Relaxed surfaces of Ti8O2N3 (C2/m)

Miller indices refer to the conventional cell with roughly a = 10.4 Å, b = 6.0 Å, c = 5.2 Å, beta = 110.8°. A slab's termination, or an adsorbate's site, needn't be the most stable one. Unless it was free, the lattice is the bulk crystal's, which may come from another functional.

A (20-1) slab (6 N, 4 O and 16 Ti atoms), relaxed in RPBE with the first 13 atoms held:
26
Lattice="5.9869 0 0 -2.9935 5.9798 0 0 0 21.2589" pbc="T T F"
O 2.993 0.107 5.994
N 0 3.038 6.009
O 2.993 5.966 5.992
Ti 1.435 1.561 6.284
Ti 4.552 1.561 6.284
Ti -1.447 4.521 6.303
Ti 1.447 4.521 6.303
Ti 0 2.984 8.247
Ti 0 0.03 8.349
Ti 2.993 0.071 8.254
N 1.479 1.507 8.298
N 4.507 1.507 8.298
Ti 2.993 2.943 8.342
Ti 1.489 1.441 10.404
Ti 4.497 1.441 10.404
O 0 2.981 10.425
O 2.993 3.014 10.45
N 2.993 5.966 10.435
Ti -1.474 4.527 10.511
Ti 1.474 4.527 10.511
Ti 2.993 3.046 12.502
Ti 0 3.116 12.488
Ti 2.993 5.879 12.49
Ti 0 5.892 12.584
N -1.511 4.48 12.743
N 1.511 4.48 12.743

A (20-1) slab (6 N, 4 O and 16 Ti atoms), relaxed in RPBE with the first 13 atoms held:
26
Lattice="5.9869 0 0 -2.9935 5.9798 0 0 0 21.2589" pbc="T T F"
N -1.511 4.487 6.018
N 1.511 4.487 6.018
Ti 2.993 3.048 6.242
Ti 0 5.897 6.181
Ti 0 3.127 6.267
Ti 2.993 5.885 6.259
N 0 0 8.306
Ti 1.491 1.457 8.349
Ti 4.496 1.457 8.349
O 0 2.989 8.319
O 2.993 2.991 8.293
Ti -1.502 4.523 8.263
Ti 1.502 4.523 8.263
Ti 0 0.032 10.411
N 1.491 1.517 10.433
N 4.496 1.517 10.433
Ti 2.993 0.029 10.523
Ti 0 3.019 10.47
Ti 2.993 2.988 10.467
Ti 1.436 1.569 12.449
Ti 4.55 1.569 12.449
Ti -1.448 4.528 12.467
Ti 1.448 4.528 12.467
N 0 3.041 12.736
O 2.993 0.118 12.771
O -2.993 5.979 12.773

A (20-1) slab with H added as an adsorbate (1 H, 6 N, 4 O and 16 Ti atoms), relaxed in RPBE with the first 13 atoms held:
27
Lattice="5.9869 0 0 -2.9935 5.9798 0 0 0 21.2589" pbc="T T F"
O 2.993 0.107 5.994
N 0 3.038 6.009
O 2.993 5.966 5.992
Ti 1.435 1.561 6.284
Ti 4.552 1.561 6.284
Ti -1.447 4.521 6.303
Ti 1.447 4.521 6.303
Ti 0 2.984 8.247
Ti 0 0.03 8.349
Ti 2.993 0.071 8.254
N 1.479 1.507 8.298
N 4.507 1.507 8.298
Ti 2.993 2.943 8.342
Ti 1.487 1.443 10.406
Ti 4.5 1.443 10.406
O 0 2.982 10.426
N 2.993 5.963 10.433
O 2.993 3.006 10.471
Ti -1.482 4.527 10.507
Ti 1.482 4.527 10.507
Ti 2.993 2.958 12.544
Ti 0 3.15 12.464
Ti 2.993 5.848 12.468
N -1.512 4.479 12.729
N 1.512 4.479 12.729
Ti 0 5.947 12.655
H 2.993 1.535 13.773

A (20-1) slab with H added as an adsorbate (1 H, 6 N, 4 O and 16 Ti atoms), relaxed in RPBE with the first 13 atoms held:
27
Lattice="5.9869 0 0 -2.9935 5.9798 0 0 0 21.2589" pbc="T T F"
O 2.993 0.107 5.994
N 0 3.038 6.009
O 2.993 5.966 5.992
Ti 1.435 1.561 6.284
Ti 4.552 1.561 6.284
Ti -1.447 4.521 6.303
Ti 1.447 4.521 6.303
Ti 0 2.984 8.247
Ti 0 0.03 8.349
Ti 2.993 0.071 8.254
N 1.479 1.507 8.298
N 4.507 1.507 8.298
Ti 2.993 2.943 8.342
Ti 1.496 1.435 10.402
Ti 4.505 1.446 10.401
O 0.006 2.98 10.425
N 2.993 5.959 10.434
O 2.99 3.014 10.452
Ti -1.475 4.523 10.509
Ti 1.476 4.53 10.506
H 1.477 1.51 12.545
Ti 2.998 3.032 12.501
Ti -0.009 3.113 12.491
Ti 2.981 5.861 12.489
Ti 0.007 5.881 12.587
N -1.513 4.468 12.745
N 1.512 4.467 12.74

A (20-1) slab with S added as an adsorbate (6 N, 4 O, 1 S and 16 Ti atoms), relaxed in RPBE with the first 13 atoms held:
27
Lattice="5.9869 0 0 -2.9935 5.9798 0 0 0 21.2589" pbc="T T F"
O 2.993 0.107 5.994
N 0 3.038 6.009
O 2.993 5.966 5.992
Ti 1.435 1.561 6.284
Ti 4.552 1.561 6.284
Ti -1.447 4.521 6.303
Ti 1.447 4.521 6.303
Ti 0 2.984 8.247
Ti 0 0.03 8.349
Ti 2.993 0.071 8.254
N 1.479 1.507 8.298
N 4.507 1.507 8.298
Ti 2.993 2.943 8.342
Ti 4.484 1.415 10.424
Ti 1.464 1.461 10.37
O -0.017 2.977 10.447
O 3.005 3.004 10.463
Ti -1.46 4.535 10.502
Ti 1.487 4.521 10.498
N 2.999 5.958 10.453
Ti 0.041 3.045 12.529
Ti 2.919 2.994 12.529
Ti 3.041 5.868 12.527
Ti -0.038 5.861 12.633
N -1.513 4.374 12.669
N 1.504 4.515 12.682
S 1.455 1.472 13.905

A (20-1) slab with S added as an adsorbate (6 N, 4 O, 1 S and 16 Ti atoms), relaxed in RPBE with the first 13 atoms held:
27
Lattice="5.9869 0 0 -2.9935 5.9798 0 0 0 21.2589" pbc="T T F"
N -1.511 4.487 6.018
N 1.511 4.487 6.018
Ti 2.993 3.048 6.242
Ti 0 5.897 6.181
Ti 0 3.127 6.267
Ti 2.993 5.885 6.259
N 0 0 8.306
Ti 1.491 1.457 8.349
Ti 4.496 1.457 8.349
O 0 2.989 8.319
O 2.993 2.991 8.293
Ti -1.502 4.523 8.263
Ti 1.502 4.523 8.263
Ti 0 0.018 10.418
Ti 2.993 2.972 10.416
Ti 2.993 0.049 10.532
N 1.484 1.512 10.46
N 4.503 1.512 10.46
Ti 0 3.008 10.49
Ti 1.447 1.606 12.518
Ti 4.54 1.606 12.518
Ti -1.456 4.502 12.56
Ti 1.456 4.502 12.559
O 2.993 0.021 12.719
O 0 0.102 12.737
N 0 3.043 12.702
S 2.993 3.025 13.923
